Relaxed structures from a DFT study of these cases:
- a 2-atom W cluster on monolayer WS2
- a single W adatom on monolayer WS2
- a 3-atom W cluster on monolayer WS2
- a 4-atom W cluster on monolayer WS2
- a 5-atom W cluster on monolayer WS2
- a 6-atom W cluster on monolayer WS2

They can include metastable forms and reference structures, such as a clean host or a free molecule. Learned potentials proposed many of the starting structures, and made any amorphous part.

A slab (S32W21), relaxed in r2SCAN+rVV10:
53
Lattice="12.6804 0 0 6.3402 10.9816 0 0 0 21.6" pbc="T T F"
S 1.588 0.907 2.014
S 4.747 0.913 1.999
S 7.925 0.923 1.975
S 11.101 0.912 1.992
S 3.169 3.648 1.985
S 6.331 3.666 1.987
S 9.503 3.657 1.975
S 12.68 3.654 2.001
S 4.766 6.413 1.985
S 7.922 6.415 1.999
S 11.093 6.414 2.009
S 14.272 6.402 1.992
S 9.515 9.149 2.021
S 12.672 9.149 2.01
S 6.349 9.153 2.014
S 15.856 9.155 2.001
W 6.354 0.021 3.544
W 9.5 0.018 3.542
W 7.919 2.749 3.545
W 11.074 2.745 3.542
W 3.189 5.48 3.539
W 9.499 5.468 3.544
W 12.675 0.003 3.575
W 1.594 2.749 3.562
W 4.753 2.747 3.557
W 6.337 5.492 3.558
W 12.685 5.487 3.552
W 4.756 8.227 3.561
W 7.931 8.235 3.58
W 11.091 8.238 3.588
W 14.271 8.234 3.552
W 9.515 10.977 3.58
S 1.584 0.922 5.136
S 4.769 0.922 5.126
S 7.926 0.93 5.118
S 11.081 0.923 5.123
S 3.175 3.669 5.126
S 6.34 3.66 5.118
S 9.498 3.652 5.118
S 4.75 6.398 5.126
S 7.927 6.391 5.126
S 11.091 6.372 5.144
S 14.279 6.398 5.117
S 6.334 9.149 5.135
S 12.708 9.172 5.144
S 12.672 3.669 5.151
S 9.509 9.152 5.156
S 15.839 9.154 5.151
W 12.788 4.196 7.483
W 11.72 6.116 7.528
W 14.099 6.502 7.49
W 13.243 8.755 7.529
W 15.44 8.79 7.484

A slab (S32W21, net moment 2 μB), relaxed in r2SCAN+rVV10:
53
Lattice="12.6804 0 0 6.3402 10.9816 0 0 0 21.6" pbc="T T F"
S 1.583 0.919 1.995
S 4.749 0.919 1.994
S 7.925 0.912 1.986
S 11.094 0.91 1.985
S 3.165 3.659 1.994
S 6.332 3.659 1.989
S 9.493 3.664 1.996
S 12.675 3.664 2.006
S 4.759 6.401 1.996
S 7.93 6.405 2.005
S 11.083 6.418 1.999
S 14.266 6.409 1.986
S 15.855 9.148 1.997
S 6.347 9.152 1.998
S 9.508 9.159 1.991
S 12.682 9.151 1.988
W 11.08 2.746 3.547
W 9.52 5.484 3.527
W 12.671 5.503 3.549
W 0.001 0.004 3.558
W 3.168 0.003 3.562
W 6.339 0.001 3.552
W 9.511 0.001 3.555
W 1.59 2.743 3.561
W 4.752 2.746 3.561
W 7.905 2.735 3.557
W 3.168 5.488 3.555
W 6.337 5.47 3.558
W 4.761 8.233 3.559
W 7.942 8.25 3.56
W 14.265 8.235 3.556
W 11.094 8.258 3.56
S 1.583 0.918 5.128
S 4.755 0.916 5.121
S 7.919 0.905 5.123
S 11.094 0.917 5.117
S 3.167 3.662 5.127
S 6.332 3.652 5.133
S 4.753 6.4 5.119
S 7.912 6.414 5.134
S 14.265 6.404 5.116
S 6.343 9.155 5.12
S 9.514 9.163 5.134
S 12.687 9.163 5.123
S 15.853 9.15 5.117
S 9.499 3.515 5.218
S 12.648 3.677 5.158
S 11.218 6.49 5.224
W 9.57 5.457 6.611
W 11.96 4.069 7.48
W 9.816 3.206 7.819
W 11.649 6.359 7.818
W 9.894 5.27 9.008

A slab (S32W21, net moment 2 μB), relaxed in r2SCAN+rVV10:
53
Lattice="12.6804 0 0 6.3402 10.9816 0 0 0 21.6" pbc="T T F"
S 1.575 0.841 1.913
S 7.892 0.875 1.943
S 6.344 3.61 1.94
S 3.205 3.655 1.887
S 4.76 6.389 1.911
S 7.923 6.379 1.928
S 14.221 6.366 1.944
S 6.334 9.119 1.917
S 15.827 9.123 1.925
S 4.738 0.867 1.951
S 11.081 0.942 1.99
S 9.54 3.607 1.992
S 12.678 3.637 1.974
S 11.115 6.362 1.994
S 9.524 9.112 1.968
S 12.642 9.112 1.971
W 1.615 2.712 3.419
W 4.742 2.704 3.496
W 7.906 2.683 3.514
W 3.168 5.485 3.461
W 6.333 5.462 3.488
W 9.486 5.473 3.498
W 4.747 8.213 3.485
W 7.912 8.207 3.504
W 14.251 8.204 3.5
W 6.333 10.931 3.48
W 9.488 10.943 3.52
W 12.659 10.946 3.528
W 15.806 10.938 3.495
W 11.154 2.783 3.599
W 12.694 5.411 3.564
W 11.083 8.195 3.555
S 3.147 3.678 5.033
S 4.749 6.383 5.039
S 1.51 0.944 5.095
S 4.73 0.886 5.081
S 7.909 0.869 5.089
S 11.068 0.859 5.051
S 6.316 3.632 5.056
S 9.469 3.669 5.067
S 11.078 6.306 5.132
S 7.899 6.38 5.063
S 14.284 6.369 5.056
S 6.323 9.122 5.062
S 9.478 9.123 5.094
S 12.68 9.113 5.091
S 15.84 9.111 5.059
W 13.476 3.348 5.938
W 11.286 4.117 6.545
W 12.414 1.412 7.031
S 13.196 5.146 7.675
W 10.355 2.416 8.129
W 12.499 3.089 8.684

A slab (S32W21), relaxed in PBEsol:
53
Lattice="12.5852 0 0 6.2926 10.8991 0 0 0 21.4378" pbc="T T F"
S 9.444 3.611 1.944
S 7.849 6.372 1.944
S 11.004 6.353 1.941
S 1.575 0.909 1.992
S 4.703 0.911 1.959
S 7.875 0.909 1.961
S 11.018 0.908 1.993
S 3.141 3.618 1.96
S 6.292 3.633 1.955
S 12.588 3.618 1.979
S 4.725 6.365 1.961
S 14.17 6.363 1.954
S 6.295 9.088 1.993
S 9.427 9.092 1.978
S 12.596 9.09 1.954
S 15.738 9.087 1.975
W 3.158 0.006 3.546
W 6.282 0.021 3.51
W 1.584 2.732 3.547
W 4.721 2.726 3.528
W 7.867 2.729 3.525
W 10.998 2.74 3.548
W 3.159 5.43 3.51
W 6.297 5.448 3.524
W 9.407 5.431 3.494
W 12.591 5.451 3.509
W 7.872 8.155 3.547
W 11.015 8.178 3.508
W 14.163 8.177 3.536
W 17.3 8.171 3.546
W 15.726 10.897 3.547
W 0.007 0.004 3.563
S 10.986 6.343 5.038
S 1.584 0.914 5.124
S 4.73 0.92 5.109
S 7.851 0.915 5.098
S 11.003 0.915 5.116
S 3.162 3.637 5.109
S 6.294 3.634 5.096
S 9.427 3.653 5.108
S 4.718 6.342 5.098
S 7.877 6.338 5.108
S 14.161 6.344 5.105
S 6.295 9.071 5.116
S 12.574 9.092 5.104
S 15.727 9.08 5.121
S 12.574 3.676 5.165
S 9.47 9.052 5.164
W 10.997 6.351 7.391
W 13.615 6.398 7.448
W 12.345 8.592 7.447
W 12.457 4.452 7.466
W 10.08 8.564 7.465

A slab (S32W21), relaxed in rev-vdW-DF2:
53
Lattice="12.6932 0 0 6.3466 10.9926 0 0 0 21.6218" pbc="T T F"
S 1.588 0.917 2.013
S 4.745 0.919 1.981
S 7.941 0.917 1.983
S 11.112 0.915 2.015
S 3.169 3.65 1.98
S 9.524 3.644 1.966
S 12.695 3.65 2
S 6.346 3.664 1.976
S 4.766 6.419 1.982
S 7.918 6.426 1.966
S 11.099 6.408 1.965
S 14.292 6.417 1.977
S 6.349 9.166 2.015
S 9.508 9.17 2.001
S 12.703 9.169 1.978
S 15.873 9.164 1.997
W 6.337 0.023 3.541
W 3.188 5.476 3.54
W 9.487 5.477 3.526
W 12.701 5.495 3.539
W 11.109 8.251 3.541
W 0.007 0.004 3.593
W 3.184 0.006 3.576
W 4.762 2.749 3.558
W 1.598 2.755 3.575
W 7.934 2.752 3.554
W 11.092 2.763 3.577
W 6.351 5.495 3.554
W 7.939 8.225 3.578
W 14.285 8.247 3.568
W 17.449 8.241 3.577
W 15.861 10.991 3.577
S 4.77 0.929 5.147
S 7.92 0.923 5.138
S 3.19 3.666 5.146
S 6.348 3.665 5.135
S 9.506 3.681 5.146
S 4.76 6.397 5.138
S 7.941 6.392 5.146
S 11.08 6.396 5.072
S 14.285 6.398 5.144
S 12.684 9.171 5.145
S 1.596 0.923 5.163
S 11.097 0.922 5.155
S 12.683 3.705 5.203
S 6.348 9.15 5.156
S 9.549 9.131 5.205
S 15.863 9.158 5.16
W 12.553 4.485 7.549
W 11.085 6.394 7.451
W 13.715 6.439 7.519
W 12.436 8.649 7.518
W 10.162 8.62 7.55

A slab (S32W21, net moment 2 μB), relaxed in PBEsol:
53
Lattice="12.5852 0 0 6.2926 10.8991 0 0 0 21.4378" pbc="T T F"
S 1.574 0.91 1.963
S 4.715 0.91 1.965
S 7.866 0.905 1.957
S 11.009 0.905 1.953
S 3.145 3.631 1.963
S 6.285 3.634 1.958
S 9.426 3.644 1.967
S 12.582 3.635 1.969
S 4.724 6.353 1.968
S 7.869 6.356 1.977
S 10.996 6.363 1.967
S 14.16 6.362 1.953
S 6.299 9.08 1.968
S 9.435 9.088 1.958
S 12.588 9.084 1.957
S 15.735 9.081 1.968
W 3.144 0.001 3.535
W 6.292 0.001 3.528
W 9.44 0.004 3.53
W 12.586 0.005 3.528
W 1.578 2.722 3.531
W 4.718 2.726 3.535
W 7.848 2.718 3.528
W 11.003 2.728 3.518
W 6.291 5.429 3.535
W 9.442 5.448 3.511
W 15.727 5.446 3.528
W 12.578 5.455 3.518
W 4.724 8.171 3.534
W 7.883 8.185 3.535
W 11.009 8.193 3.528
W 14.156 8.172 3.53
S 1.571 0.911 5.102
S 4.718 0.909 5.098
S 7.861 0.903 5.099
S 11.013 0.916 5.095
S 3.143 3.634 5.102
S 6.29 3.623 5.113
S 12.552 3.652 5.134
S 4.714 6.352 5.097
S 7.841 6.372 5.127
S 14.152 6.353 5.095
S 6.295 9.09 5.097
S 9.446 9.089 5.112
S 12.587 9.088 5.099
S 15.732 9.082 5.094
S 9.431 3.488 5.191
S 11.134 6.438 5.191
W 9.494 5.418 6.567
W 11.885 4.037 7.427
W 9.74 3.175 7.788
W 11.561 6.325 7.786
W 9.834 5.223 8.989

A slab (S32W21, net moment 2 μB), relaxed in rev-vdW-DF2:
53
Lattice="12.6932 0 0 6.3466 10.9926 0 0 0 21.6218" pbc="T T F"
S 1.588 0.918 1.986
S 4.755 0.919 1.987
S 7.934 0.911 1.977
S 11.105 0.913 1.977
S 3.171 3.662 1.986
S 6.338 3.665 1.98
S 9.509 3.672 1.988
S 12.69 3.666 1.993
S 4.765 6.408 1.991
S 7.934 6.412 1.998
S 11.094 6.418 1.988
S 14.281 6.415 1.977
S 6.353 9.158 1.991
S 9.514 9.168 1.98
S 12.697 9.163 1.977
S 15.871 9.158 1.991
W 9.522 5.495 3.536
W 0.002 0.005 3.559
W 3.171 0.001 3.567
W 6.346 0.001 3.557
W 9.52 0.003 3.56
W 1.591 2.745 3.563
W 4.758 2.749 3.566
W 7.913 2.739 3.556
W 11.1 2.752 3.551
W 3.17 5.493 3.559
W 6.346 5.476 3.566
W 12.687 5.501 3.551
W 4.766 8.241 3.566
W 14.277 8.243 3.56
W 7.951 8.255 3.566
W 11.104 8.266 3.556
S 1.584 0.919 5.143
S 4.76 0.916 5.138
S 7.928 0.91 5.137
S 11.108 0.92 5.133
S 3.17 3.665 5.143
S 4.756 6.406 5.138
S 14.277 6.409 5.133
S 6.35 9.167 5.137
S 12.696 9.168 5.137
S 15.867 9.16 5.133
S 9.509 3.529 5.221
S 6.344 3.653 5.151
S 12.66 3.683 5.179
S 7.911 6.425 5.167
S 11.219 6.49 5.222
S 9.528 9.168 5.151
W 9.574 5.465 6.643
W 11.976 4.077 7.51
W 9.82 3.213 7.871
W 11.649 6.377 7.869
W 9.901 5.277 9.075

A slab (S32W22), relaxed in r2SCAN+rVV10:
54
Lattice="12.6804 0 0 6.3402 10.9816 0 0 0 21.6" pbc="T T F"
S 1.593 0.925 2.013
S 4.755 0.901 2.006
S 7.927 0.908 2
S 11.093 0.917 1.999
S 6.345 3.624 1.959
S 3.175 3.662 2.018
S 9.523 3.661 1.994
S 12.681 3.652 1.998
S 4.761 6.422 1.965
S 7.924 6.404 2.01
S 11.085 6.407 2.006
S 14.245 6.407 1.986
S 6.366 9.176 1.975
S 9.512 9.155 2.013
S 12.664 9.156 2.007
S 15.83 9.163 1.992
W 7.938 2.746 3.545
W 6.328 5.44 3.517
W 15.846 5.525 3.537
W 4.775 8.271 3.513
W 3.171 0.003 3.58
W 6.341 0.001 3.574
W 9.514 0.003 3.563
W 12.682 0.007 3.563
W 4.782 2.731 3.559
W 11.098 2.741 3.567
W 14.253 2.752 3.573
W 9.51 5.476 3.567
W 12.668 5.475 3.556
W 11.09 8.233 3.579
W 14.251 8.23 3.556
W 7.92 8.251 3.564
S 4.788 6.452 5.046
S 1.579 0.921 5.139
S 4.762 0.918 5.144
S 7.933 0.924 5.129
S 11.096 0.913 5.134
S 6.352 3.646 5.138
S 9.511 3.651 5.132
S 12.676 3.659 5.141
S 11.089 6.396 5.137
S 14.252 6.412 5.128
S 9.503 9.146 5.143
S 6.333 9.16 5.118
S 12.681 9.151 5.135
S 3.186 3.69 5.162
S 7.886 6.379 5.159
S 15.865 9.114 5.158
W 4.823 6.486 7.422
W 6.067 4.044 7.5
W 3.594 4.381 7.452
W 7.224 5.979 7.482
W 14.756 6.335 7.504
W 15.869 8.295 7.489

A slab (S32W22, net moment 2 μB), relaxed in r2SCAN+rVV10:
54
Lattice="12.6804 0 0 6.3402 10.9816 0 0 0 21.6" pbc="T T F"
S 1.592 0.911 1.99
S 4.748 0.911 1.99
S 7.922 0.889 1.988
S 11.099 0.889 1.988
S 3.17 3.662 2.002
S 6.316 3.671 1.988
S 9.511 3.661 1.96
S 12.705 3.67 1.989
S 4.751 6.408 2.017
S 7.904 6.422 1.988
S 11.116 6.422 1.989
S 14.269 6.408 2.018
S 15.85 9.147 2.017
S 6.339 9.151 2.001
S 9.51 9.16 1.99
S 12.681 9.151 2.002
W 7.898 2.73 3.512
W 11.122 2.729 3.513
W 9.51 5.522 3.513
W 0.018 0.002 3.559
W 3.17 0 3.565
W 6.322 0.002 3.559
W 9.51 0.008 3.57
W 1.593 2.729 3.559
W 4.748 2.729 3.559
W 3.17 5.483 3.577
W 6.347 5.487 3.57
W 12.674 5.487 3.571
W 4.762 8.24 3.576
W 14.259 8.24 3.577
W 7.936 8.251 3.559
W 11.085 8.251 3.559
S 9.51 3.66 4.999
S 1.59 0.912 5.134
S 4.75 0.912 5.134
S 3.17 3.645 5.134
S 4.756 6.406 5.134
S 14.265 6.406 5.134
S 6.354 9.159 5.133
S 9.51 9.157 5.134
S 12.667 9.16 5.134
S 15.851 9.152 5.134
S 7.916 0.908 5.163
S 11.105 0.908 5.163
S 6.329 3.656 5.163
S 12.691 3.656 5.164
S 7.924 6.418 5.163
S 11.097 6.418 5.163
W 8.171 2.887 6.732
W 10.848 2.888 6.732
W 9.51 5.206 6.732
W 9.508 2.262 8.813
W 8.297 4.359 8.813
W 10.719 4.359 8.814

A slab (S32W22), relaxed in PBEsol:
54
Lattice="12.5852 0 0 6.2926 10.8991 0 0 0 21.4378" pbc="T T F"
S 6.292 3.598 1.931
S 4.724 6.372 1.928
S 6.322 9.106 1.944
S 1.582 0.917 1.983
S 4.718 0.898 1.98
S 7.867 0.898 1.968
S 11.009 0.907 1.968
S 3.152 3.634 1.988
S 9.455 3.632 1.958
S 12.586 3.622 1.965
S 7.867 6.357 1.972
S 11.002 6.359 1.972
S 14.138 6.36 1.953
S 9.44 9.088 1.985
S 12.568 9.09 1.976
S 15.709 9.093 1.959
W 6.294 0.004 3.55
W 9.442 0 3.537
W 12.585 0.006 3.537
W 4.742 2.715 3.543
W 7.882 2.727 3.511
W 11.015 2.719 3.54
W 14.147 2.733 3.547
W 6.284 5.407 3.489
W 9.436 5.431 3.535
W 12.574 5.432 3.525
W 15.729 5.483 3.509
W 4.737 8.205 3.483
W 7.858 8.183 3.539
W 14.144 8.167 3.53
W 3.147 0.004 3.556
W 11.007 8.17 3.551
S 4.752 6.404 5.019
S 1.565 0.916 5.117
S 4.726 0.912 5.127
S 7.874 0.923 5.106
S 11.012 0.905 5.112
S 6.309 3.627 5.117
S 9.439 3.622 5.108
S 12.58 3.632 5.118
S 3.166 3.674 5.147
S 7.824 6.325 5.138
S 11.006 6.344 5.109
S 14.145 6.365 5.108
S 15.747 9.037 5.137
S 6.282 9.086 5.097
S 9.431 9.076 5.12
S 12.586 9.082 5.114
W 3.585 4.358 7.416
W 7.204 5.951 7.447
W 4.809 6.459 7.399
W 15.756 8.258 7.443
W 6.054 4.024 7.461
W 14.657 6.296 7.459

A slab (S32W22), relaxed in rev-vdW-DF2:
54
Lattice="12.6932 0 0 6.3466 10.9926 0 0 0 21.6218" pbc="T T F"
S 1.596 0.925 2.004
S 4.759 0.906 2.002
S 7.934 0.907 1.99
S 11.104 0.915 1.988
S 6.348 3.629 1.953
S 3.18 3.665 2.011
S 9.535 3.663 1.98
S 12.694 3.654 1.985
S 4.765 6.427 1.952
S 7.933 6.411 1.995
S 11.096 6.413 1.994
S 14.259 6.415 1.975
S 6.374 9.184 1.966
S 9.521 9.166 2.007
S 12.677 9.167 2
S 15.844 9.171 1.982
W 7.95 2.75 3.542
W 6.339 5.452 3.521
W 15.862 5.53 3.539
W 17.471 8.278 3.515
W 3.174 0.005 3.586
W 6.348 0.004 3.58
W 9.523 0.002 3.565
W 12.693 0.008 3.567
W 4.783 2.738 3.573
W 11.11 2.741 3.568
W 14.267 2.756 3.575
W 9.517 5.478 3.566
W 12.681 5.478 3.554
W 11.101 8.24 3.582
W 14.266 8.237 3.563
W 7.926 8.254 3.569
S 7.942 0.929 5.146
S 9.522 3.652 5.147
S 11.1 6.399 5.15
S 14.265 6.418 5.147
S 4.792 6.458 5.053
S 6.339 9.168 5.136
S 1.579 0.924 5.157
S 4.766 0.919 5.167
S 11.107 0.913 5.151
S 3.193 3.704 5.186
S 6.362 3.655 5.158
S 12.687 3.663 5.156
S 7.893 6.381 5.178
S 15.882 9.117 5.176
S 9.512 9.155 5.16
S 12.692 9.16 5.154
W 6.104 4.065 7.534
W 3.618 4.404 7.484
W 7.253 6.006 7.525
W 14.784 6.356 7.532
W 4.846 6.512 7.454
W 15.896 8.324 7.526

A slab (S32W22, net moment 2 μB), relaxed in PBEsol:
54
Lattice="12.5852 0 0 6.2926 10.8991 0 0 0 21.4378" pbc="T T F"
S 9.439 3.633 1.94
S 1.581 0.904 1.959
S 4.712 0.904 1.959
S 7.861 0.881 1.956
S 11.017 0.881 1.956
S 3.146 3.633 1.969
S 6.266 3.643 1.956
S 12.611 3.643 1.956
S 4.716 6.36 1.984
S 7.844 6.376 1.956
S 11.034 6.376 1.956
S 14.162 6.36 1.984
S 6.293 9.083 1.969
S 9.439 9.091 1.959
S 12.585 9.083 1.969
S 15.732 9.078 1.984
W 0.017 0.001 3.533
W 3.146 0 3.539
W 6.276 0.001 3.533
W 9.439 0.008 3.543
W 1.58 2.71 3.533
W 4.712 2.71 3.533
W 7.832 2.705 3.489
W 11.046 2.705 3.489
W 3.146 5.441 3.547
W 6.3 5.445 3.543
W 12.578 5.445 3.543
W 9.439 5.488 3.489
W 4.727 8.179 3.547
W 7.875 8.188 3.533
W 11.003 8.188 3.533
W 14.151 8.179 3.547
S 9.439 3.633 4.964
S 1.577 0.906 5.112
S 4.715 0.906 5.112
S 7.858 0.895 5.144
S 11.02 0.895 5.144
S 3.146 3.618 5.111
S 6.278 3.633 5.144
S 12.6 3.633 5.144
S 4.719 6.358 5.108
S 7.859 6.371 5.144
S 11.019 6.371 5.144
S 14.159 6.358 5.108
S 6.306 9.09 5.111
S 9.439 9.088 5.112
S 12.572 9.09 5.111
S 15.732 9.082 5.108
W 8.101 2.86 6.684
W 10.777 2.861 6.684
W 9.439 5.178 6.684
W 9.438 2.236 8.772
W 8.229 4.332 8.771
W 10.648 4.331 8.772

A slab (S32W22, net moment 2 μB), relaxed in rev-vdW-DF2:
54
Lattice="12.6932 0 0 6.3466 10.9926 0 0 0 21.6218" pbc="T T F"
S 1.595 0.912 1.979
S 4.752 0.911 1.979
S 7.932 0.888 1.978
S 11.108 0.889 1.978
S 3.173 3.664 1.99
S 6.322 3.677 1.978
S 9.52 3.664 1.959
S 12.718 3.677 1.978
S 4.759 6.413 2.008
S 7.91 6.427 1.978
S 11.13 6.427 1.978
S 14.281 6.413 2.008
S 6.346 9.16 1.99
S 9.52 9.17 1.979
S 12.693 9.16 1.99
S 15.867 9.159 2.008
W 7.901 2.729 3.518
W 11.139 2.729 3.518
W 9.52 5.534 3.518
W 0.018 0.002 3.561
W 3.173 0 3.568
W 6.329 0.002 3.561
W 9.52 0.009 3.578
W 1.594 2.732 3.561
W 4.753 2.732 3.561
W 3.173 5.487 3.578
W 6.354 5.492 3.578
W 12.686 5.492 3.578
W 4.768 8.249 3.578
W 14.272 8.249 3.578
W 7.944 8.259 3.561
W 11.096 8.259 3.561
S 9.52 3.664 5.008
S 4.755 0.913 5.15
S 3.173 3.647 5.149
S 6.362 9.169 5.149
S 9.52 9.166 5.15
S 12.678 9.169 5.149
S 1.591 0.913 5.15
S 7.923 0.905 5.183
S 11.117 0.905 5.183
S 6.332 3.66 5.183
S 12.708 3.661 5.183
S 4.758 6.414 5.15
S 7.929 6.427 5.183
S 11.111 6.427 5.183
S 14.282 6.414 5.15
S 15.866 9.158 5.15
W 8.176 2.888 6.758
W 10.863 2.889 6.758
W 9.52 5.215 6.758
W 9.519 2.257 8.854
W 8.301 4.367 8.854
W 10.737 4.367 8.854
